Relaxed surfaces of Nb11N10Pt2 (R3m)

Miller indices refer to the conventional cell with roughly a = 2.9 Å, c = 106.5 Å. A slab's termination, or an adsorbate's site, needn't be the most stable one. Unless it was free, the lattice is the bulk crystal's, which may come from another functional.

A (0001) slab (10 N, 11 Nb and 2 Pt atoms), relaxed in r2SCAN:
23
Lattice="2.9442 0 0 -1.4721 2.5498 0 0 0 47.8659" pbc="T T F"
Pt 0 0 7.448
Nb 0 1.7 9.536
N 0 0 10.997
Nb 0 1.7 12.422
N 0 0 13.864
Nb 0 1.7 15.304
N 0 0 16.744
Nb 0 1.7 18.183
N 0 0 19.623
Nb 0 1.7 21.062
N 0 0 22.502
Nb 0 1.7 23.941
N 0 0 25.381
Nb 0 1.7 26.82
N 0 0 28.26
Nb 0 1.7 29.699
N 0 0 31.139
Nb 0 1.7 32.579
N 0 0 34.019
Nb 0 1.7 35.46
N 0 0 36.885
Nb 0 1.7 38.346
Pt 0 0 40.434

A (0001) slab with F added as an adsorbate (1 F, 30 N, 33 Nb and 6 Pt atoms), relaxed in r2SCAN with the first 63 atoms held:
70
Lattice="0 5.0995 0 -4.4163 2.5498 0 0 0 47.8659" pbc="T T F"
Pt 0 0 6.198
Pt -1.472 2.55 6.198
Pt -2.944 5.1 6.198
Nb -2.944 1.7 8.286
Nb 0 1.7 8.286
Nb -1.472 4.25 8.286
N 0 0 9.747
N -1.472 2.55 9.747
N -2.944 5.1 9.747
Nb -2.944 1.7 11.172
Nb 0 1.7 11.172
Nb -1.472 4.25 11.172
N 0 0 12.614
N -1.472 2.55 12.614
N -2.944 5.1 12.614
Nb -2.944 1.7 14.054
Nb 0 1.7 14.054
Nb -1.472 4.25 14.054
N 0 0 15.494
N -1.472 2.55 15.494
N -2.944 5.1 15.494
Nb -2.944 1.7 16.933
Nb 0 1.7 16.933
Nb -1.472 4.25 16.933
N 0 0 18.373
N -1.472 2.55 18.373
N -2.944 5.1 18.373
Nb -2.944 1.7 19.812
Nb 0 1.7 19.812
Nb -1.472 4.25 19.812
N 0 0 21.252
N -1.472 2.55 21.252
N -2.944 5.1 21.252
Nb -2.944 1.7 22.691
Nb 0 1.7 22.691
Nb -1.472 4.25 22.691
N 0 0 24.131
N -1.472 2.55 24.131
N -2.944 5.1 24.131
Nb -2.944 1.7 25.57
Nb 0 1.7 25.57
Nb -1.472 4.25 25.57
N 0 0 27.01
N -1.472 2.55 27.01
N -2.944 5.1 27.01
Nb -2.944 1.7 28.449
Nb 0 1.7 28.449
Nb -1.472 4.25 28.449
N 0 0 29.889
N -1.472 2.55 29.889
N -2.944 5.1 29.889
Nb -2.944 1.7 31.329
Nb 0 1.7 31.329
Nb -1.472 4.25 31.329
N 0 0 32.769
N -1.472 2.55 32.769
N -2.944 5.1 32.769
Nb -2.944 1.7 34.21
Nb 0 1.7 34.21
Nb -1.472 4.25 34.21
N 0 0 35.635
N -1.472 2.55 35.635
N -2.944 5.1 35.635
Nb -2.957 1.707 37.092
Nb 0 1.685 37.092
Nb -1.459 4.257 37.092
Pt 0 0 39.187
Pt -1.472 2.55 39.194
Pt -2.944 5.1 39.194
F 0 0 41.181

A (0001) slab with F added as an adsorbate (1 F, 30 N, 33 Nb and 6 Pt atoms), relaxed in r2SCAN with the first 63 atoms held:
70
Lattice="0 5.0995 0 -4.4163 2.5498 0 0 0 47.8659" pbc="T T F"
Pt 0 0 6.198
Pt -1.472 2.55 6.198
Pt -2.944 5.1 6.198
Nb -2.944 1.7 8.286
Nb 0 1.7 8.286
Nb -1.472 4.25 8.286
N 0 0 9.747
N -1.472 2.55 9.747
N -2.944 5.1 9.747
Nb -2.944 1.7 11.172
Nb 0 1.7 11.172
Nb -1.472 4.25 11.172
N 0 0 12.614
N -1.472 2.55 12.614
N -2.944 5.1 12.614
Nb -2.944 1.7 14.054
Nb 0 1.7 14.054
Nb -1.472 4.25 14.054
N 0 0 15.494
N -1.472 2.55 15.494
N -2.944 5.1 15.494
Nb -2.944 1.7 16.933
Nb 0 1.7 16.933
Nb -1.472 4.25 16.933
N 0 0 18.373
N -1.472 2.55 18.373
N -2.944 5.1 18.373
Nb -2.944 1.7 19.812
Nb 0 1.7 19.812
Nb -1.472 4.25 19.812
N 0 0 21.252
N -1.472 2.55 21.252
N -2.944 5.1 21.252
Nb -2.944 1.7 22.691
Nb 0 1.7 22.691
Nb -1.472 4.25 22.691
N 0 0 24.131
N -1.472 2.55 24.131
N -2.944 5.1 24.131
Nb -2.944 1.7 25.57
Nb 0 1.7 25.57
Nb -1.472 4.25 25.57
N 0 0 27.01
N -1.472 2.55 27.01
N -2.944 5.1 27.01
Nb -2.944 1.7 28.449
Nb 0 1.7 28.449
Nb -1.472 4.25 28.449
N 0 0 29.889
N -1.472 2.55 29.889
N -2.944 5.1 29.889
Nb -2.944 1.7 31.329
Nb 0 1.7 31.329
Nb -1.472 4.25 31.329
N 0 0 32.769
N -1.472 2.55 32.769
N -2.944 5.1 32.769
Nb -2.944 1.7 34.21
Nb 0 1.7 34.21
Nb -1.472 4.25 34.21
N 0 0 35.635
N -1.472 2.55 35.635
N -2.944 5.1 35.635
Nb -2.953 1.705 37.092
Nb -1.472 4.238 37.093
Nb -4.406 4.256 37.093
Pt -0.032 0.019 39.178
Pt -1.472 2.505 39.179
Pt -2.905 5.122 39.179
F -1.495 0.863 40.913
